Relaxed structures from a DFT study of cyclo[C(CH)CHCHCHCHCH] adsorbed on Mo(110)

They can include metastable forms and reference structures, such as a clean host or a free molecule. Learned potentials proposed many of the starting structures, and made any amorphous part.

A slab (C7H6Mo64), relaxed in rev-vdW-DF2 with the first 32 atoms held:
77
Lattice="10.9074 0 0 -3.6358 10.2836 0 0 0 22.5" pbc="T T F"
Mo 0 0 6
Mo 2.727 0 6
Mo 5.454 0 6
Mo 8.181 0 6
Mo -0.909 2.571 6
Mo 1.818 2.571 6
Mo 4.545 2.571 6
Mo 7.272 2.571 6
Mo -1.818 5.142 6
Mo 0.909 5.142 6
Mo 3.636 5.142 6
Mo 6.363 5.142 6
Mo -2.727 7.713 6
Mo 0 7.713 6
Mo 2.727 7.713 6
Mo 5.454 7.713 6
Mo 0.909 1.285 8.226
Mo 3.636 1.285 8.226
Mo 6.363 1.285 8.226
Mo 9.089 1.285 8.226
Mo 0 3.856 8.226
Mo 2.727 3.856 8.226
Mo 5.454 3.856 8.226
Mo 8.181 3.856 8.226
Mo -0.909 6.427 8.226
Mo 1.818 6.427 8.226
Mo 4.545 6.427 8.226
Mo 7.272 6.427 8.226
Mo -1.818 8.998 8.226
Mo 0.909 8.998 8.226
Mo 3.636 8.998 8.226
Mo 6.363 8.998 8.226
Mo 0.037 0.008 10.435
Mo -0.908 2.572 10.441
Mo 3.618 5.114 10.431
Mo 2.737 0.003 10.453
Mo 1.811 2.572 10.471
Mo 4.545 2.566 10.473
Mo 7.276 2.567 10.461
Mo 6.337 5.136 10.456
Mo 9.083 5.145 10.459
Mo 0.898 5.153 10.466
Mo -2.721 7.724 10.452
Mo -0.012 7.721 10.481
Mo 2.742 7.701 10.476
Mo 5.457 7.699 10.465
Mo 1.822 10.275 10.474
Mo 4.555 10.27 10.467
Mo 0.915 1.318 12.562
Mo 3.638 1.287 12.602
Mo 6.372 1.279 12.611
Mo 9.09 1.307 12.594
Mo 8.201 3.797 12.573
Mo -0.001 3.868 12.604
Mo 2.749 3.872 12.604
Mo 5.427 3.863 12.592
Mo 7.287 6.346 12.632
Mo 1.83 6.445 12.607
Mo 0.944 9.004 12.593
Mo 6.345 9.034 12.621
Mo -0.895 6.415 12.68
Mo 4.508 6.437 12.685
Mo -1.829 9.006 12.749
Mo 3.648 9.028 12.664
C 5.061 7.975 14.173
C 6.492 7.82 14.566
C 8.493 6.34 14.804
C 7.063 6.501 14.814
C -1.536 7.506 14.808
C 7.375 8.981 14.773
H 4.415 8.523 14.905
C -2.116 8.82 14.975
H 6.924 9.916 15.12
H 8.892 5.404 15.203
H -0.523 7.372 15.201
H 6.43 5.729 15.252
H -1.561 9.586 15.517

A slab (C7H6Mo64), relaxed in rev-vdW-DF2 with the first 32 atoms held:
77
Lattice="10.9074 0 0 -3.6358 10.2836 0 0 0 22.5" pbc="T T F"
Mo 0 0 6
Mo 2.727 0 6
Mo 5.454 0 6
Mo 8.181 0 6
Mo -0.909 2.571 6
Mo 1.818 2.571 6
Mo 4.545 2.571 6
Mo 7.272 2.571 6
Mo -1.818 5.142 6
Mo 0.909 5.142 6
Mo 3.636 5.142 6
Mo 6.363 5.142 6
Mo -2.727 7.713 6
Mo 0 7.713 6
Mo 2.727 7.713 6
Mo 5.454 7.713 6
Mo 0.909 1.285 8.226
Mo 3.636 1.285 8.226
Mo 6.363 1.285 8.226
Mo 9.089 1.285 8.226
Mo 0 3.856 8.226
Mo 2.727 3.856 8.226
Mo 5.454 3.856 8.226
Mo 8.181 3.856 8.226
Mo -0.909 6.427 8.226
Mo 1.818 6.427 8.226
Mo 4.545 6.427 8.226
Mo 7.272 6.427 8.226
Mo -1.818 8.998 8.226
Mo 0.909 8.998 8.226
Mo 3.636 8.998 8.226
Mo 6.363 8.998 8.226
Mo 1.823 2.613 10.439
Mo 7.266 2.57 10.45
Mo 0.003 7.715 10.448
Mo 7.264 10.254 10.447
Mo 2.713 0.01 10.473
Mo 5.455 0.005 10.45
Mo -0.905 2.568 10.47
Mo 4.534 2.586 10.473
Mo -1.802 5.137 10.467
Mo 0.924 5.149 10.452
Mo 6.361 5.145 10.463
Mo 3.646 5.159 10.457
Mo 2.728 7.715 10.473
Mo 5.438 7.704 10.46
Mo 8.172 7.71 10.466
Mo 4.545 10.281 10.481
Mo 3.674 1.208 12.607
Mo 0.839 1.289 12.582
Mo 6.34 1.291 12.621
Mo 8.996 1.369 12.618
Mo 5.449 3.848 12.596
Mo 8.132 3.873 12.601
Mo -0.914 6.426 12.604
Mo 1.81 6.443 12.591
Mo 4.549 6.435 12.604
Mo 7.265 6.431 12.596
Mo 0.9 9.007 12.611
Mo 3.664 9.014 12.609
Mo 2.661 3.837 12.697
Mo -1.748 8.934 12.685
Mo 6.397 9.046 12.66
Mo -0.039 3.905 12.765
C -2.914 9.963 14.154
C 2.272 1.645 14.552
H 7.006 9.565 14.597
C 0.952 1.035 14.691
C -0.167 1.972 14.661
H 3.124 0.948 14.756
H 9.742 1.552 14.908
C 2.499 3.058 14.856
C 0.013 3.403 14.926
C 1.362 3.926 14.951
H 3.422 3.341 15.366
H 1.505 4.92 15.38
H -0.764 3.944 15.471

A slab (C7H6Mo64), relaxed in rev-vdW-DF2 with the first 32 atoms held:
77
Lattice="10.9074 0 0 -3.6358 10.2836 0 0 0 22.5" pbc="T T F"
Mo 0 0 6
Mo 2.727 0 6
Mo 5.454 0 6
Mo 8.181 0 6
Mo -0.909 2.571 6
Mo 1.818 2.571 6
Mo 4.545 2.571 6
Mo 7.272 2.571 6
Mo -1.818 5.142 6
Mo 0.909 5.142 6
Mo 3.636 5.142 6
Mo 6.363 5.142 6
Mo -2.727 7.713 6
Mo 0 7.713 6
Mo 2.727 7.713 6
Mo 5.454 7.713 6
Mo 0.909 1.285 8.226
Mo 3.636 1.285 8.226
Mo 6.363 1.285 8.226
Mo 9.089 1.285 8.226
Mo 0 3.856 8.226
Mo 2.727 3.856 8.226
Mo 5.454 3.856 8.226
Mo 8.181 3.856 8.226
Mo -0.909 6.427 8.226
Mo 1.818 6.427 8.226
Mo 4.545 6.427 8.226
Mo 7.272 6.427 8.226
Mo -1.818 8.998 8.226
Mo 0.909 8.998 8.226
Mo 3.636 8.998 8.226
Mo 6.363 8.998 8.226
Mo 0.038 0.016 10.445
Mo 2.728 0.021 10.444
Mo 5.448 0.005 10.438
Mo 3.629 5.109 10.442
Mo 5.436 7.685 10.446
Mo -0.892 2.566 10.479
Mo 1.827 2.581 10.457
Mo 4.548 2.573 10.472
Mo 7.276 2.575 10.458
Mo 0.915 5.14 10.464
Mo 6.351 5.145 10.491
Mo 9.089 5.137 10.453
Mo -0.01 7.726 10.467
Mo 2.734 7.688 10.469
Mo 8.169 7.719 10.472
Mo 4.558 10.276 10.466
Mo 3.658 1.281 12.586
Mo 6.371 1.293 12.61
Mo 9.02 1.291 12.624
Mo 8.199 3.843 12.624
Mo -0.009 3.854 12.604
Mo 2.743 3.875 12.599
Mo 5.457 3.893 12.619
Mo -0.866 6.382 12.596
Mo 1.848 6.424 12.604
Mo 7.381 6.382 12.625
Mo 0.903 8.998 12.602
Mo 6.342 8.971 12.592
Mo 3.529 9.058 12.602
Mo 0.906 1.204 12.702
Mo 4.588 6.486 12.733
Mo -1.764 8.989 12.749
C 4.937 8.121 14.141
H 4.012 8.692 14.541
C 7.401 8.116 14.6
C 6.193 10.265 14.63
C 6.129 8.799 14.7
H 7.368 7.022 14.822
H 8.882 0.515 14.861
C 0.166 0.711 14.869
C -2.239 8.797 14.889
C -2.243 10.249 14.92
H 2.267 0.451 15.358
H 0.117 1.668 15.395
H -1.468 8.265 15.449

A slab (C7H6Mo64), relaxed in rev-vdW-DF2 with the first 32 atoms held:
77
Lattice="10.9074 0 0 -3.6358 10.2836 0 0 0 22.5" pbc="T T F"
Mo 0 0 6
Mo 2.727 0 6
Mo 5.454 0 6
Mo 8.181 0 6
Mo -0.909 2.571 6
Mo 1.818 2.571 6
Mo 4.545 2.571 6
Mo 7.272 2.571 6
Mo -1.818 5.142 6
Mo 0.909 5.142 6
Mo 3.636 5.142 6
Mo 6.363 5.142 6
Mo -2.727 7.713 6
Mo 0 7.713 6
Mo 2.727 7.713 6
Mo 5.454 7.713 6
Mo 0.909 1.285 8.226
Mo 3.636 1.285 8.226
Mo 6.363 1.285 8.226
Mo 9.089 1.285 8.226
Mo 0 3.856 8.226
Mo 2.727 3.856 8.226
Mo 5.454 3.856 8.226
Mo 8.181 3.856 8.226
Mo -0.909 6.427 8.226
Mo 1.818 6.427 8.226
Mo 4.545 6.427 8.226
Mo 7.272 6.427 8.226
Mo -1.818 8.998 8.226
Mo 0.909 8.998 8.226
Mo 3.636 8.998 8.226
Mo 6.363 8.998 8.226
Mo 0.02 0.026 10.43
Mo 0.908 5.141 10.441
Mo 3.64 5.104 10.435
Mo 2.731 0.001 10.473
Mo 5.463 -0.001 10.474
Mo 1.815 2.576 10.471
Mo 4.545 2.559 10.453
Mo 7.259 2.58 10.481
Mo 9.985 2.578 10.465
Mo 6.354 5.133 10.452
Mo 9.085 5.146 10.459
Mo -2.73 7.739 10.456
Mo 0.005 7.71 10.461
Mo 2.744 7.707 10.467
Mo 5.467 7.714 10.466
Mo 4.561 10.273 10.477
Mo 0.901 1.259 12.604
Mo 3.636 1.283 12.603
Mo 6.368 1.25 12.594
Mo 9.077 1.267 12.607
Mo 2.699 3.839 12.562
Mo -0.012 3.852 12.604
Mo -0.847 6.427 12.574
Mo 1.798 6.419 12.594
Mo 4.503 6.431 12.622
Mo 7.354 6.439 12.632
Mo -1.833 9.021 12.592
Mo 0.918 8.991 12.611
Mo 8.198 3.846 12.679
Mo 3.612 8.977 12.664
Mo 6.341 9.029 12.685
Mo 5.444 3.863 12.751
C 5.074 7.995 14.172
C 5.699 6.698 14.564
C 6.961 4.091 14.808
C 7.764 5.31 14.807
C 4.901 5.476 14.773
C 7.132 6.603 14.815
H 4.344 8.421 14.906
C 5.529 4.196 14.976
H 3.869 5.588 15.122
H 7.427 3.181 15.199
H 8.78 5.248 15.205
H 7.647 7.459 15.25
H 4.994 3.416 15.519

A slab (C7H6Mo64), relaxed in rev-vdW-DF2 with the first 32 atoms held:
77
Lattice="10.9074 0 0 -3.6358 10.2836 0 0 0 22.5" pbc="T T F"
Mo 0 0 6
Mo 2.727 0 6
Mo 5.454 0 6
Mo 8.181 0 6
Mo -0.909 2.571 6
Mo 1.818 2.571 6
Mo 4.545 2.571 6
Mo 7.272 2.571 6
Mo -1.818 5.142 6
Mo 0.909 5.142 6
Mo 3.636 5.142 6
Mo 6.363 5.142 6
Mo -2.727 7.713 6
Mo 0 7.713 6
Mo 2.727 7.713 6
Mo 5.454 7.713 6
Mo 0.909 1.285 8.226
Mo 3.636 1.285 8.226
Mo 6.363 1.285 8.226
Mo 9.089 1.285 8.226
Mo 0 3.856 8.226
Mo 2.727 3.856 8.226
Mo 5.454 3.856 8.226
Mo 8.181 3.856 8.226
Mo -0.909 6.427 8.226
Mo 1.818 6.427 8.226
Mo 4.545 6.427 8.226
Mo 7.272 6.427 8.226
Mo -1.818 8.998 8.226
Mo 0.909 8.998 8.226
Mo 3.636 8.998 8.226
Mo 6.363 8.998 8.226
Mo 7.274 2.567 10.44
Mo 3.608 5.122 10.441
Mo -0.007 7.718 10.443
Mo 5.468 7.735 10.428
Mo 0.01 0.012 10.462
Mo 2.731 0.003 10.468
Mo 8.205 0.003 10.463
Mo -0.91 2.575 10.474
Mo 1.815 2.556 10.463
Mo 4.539 2.569 10.479
Mo 0.908 5.137 10.477
Mo 6.366 5.135 10.451
Mo 9.084 5.151 10.454
Mo 2.735 7.704 10.471
Mo 8.164 7.725 10.48
Mo 1.835 10.273 10.47
Mo 4.554 6.368 12.539
Mo 0.927 1.302 12.61
Mo 3.626 1.334 12.621
Mo 6.369 1.276 12.607
Mo 9.092 1.316 12.578
Mo 5.543 3.788 12.586
Mo -0.001 3.857 12.595
Mo 8.178 3.864 12.606
Mo -0.93 6.44 12.605
Mo -1.784 9.012 12.586
Mo 0.9 8.993 12.608
Mo 2.771 3.91 12.686
Mo 7.289 6.409 12.662
Mo 1.711 6.469 12.656
Mo 3.619 9.022 12.698
Mo 6.346 8.982 12.75
C 3.098 5.738 14.133
H 3.157 4.703 14.626
C 5.509 6.292 14.715
C 4.102 6.681 14.653
C 6.545 7.318 14.784
C 3.766 8.103 14.831
C 6.194 8.707 14.99
C 4.807 9.07 14.98
H 5.76 5.287 15.072
H 7.539 7.016 15.144
H 2.78 8.336 15.243
H 4.542 10.062 15.352
H 6.913 9.375 15.466
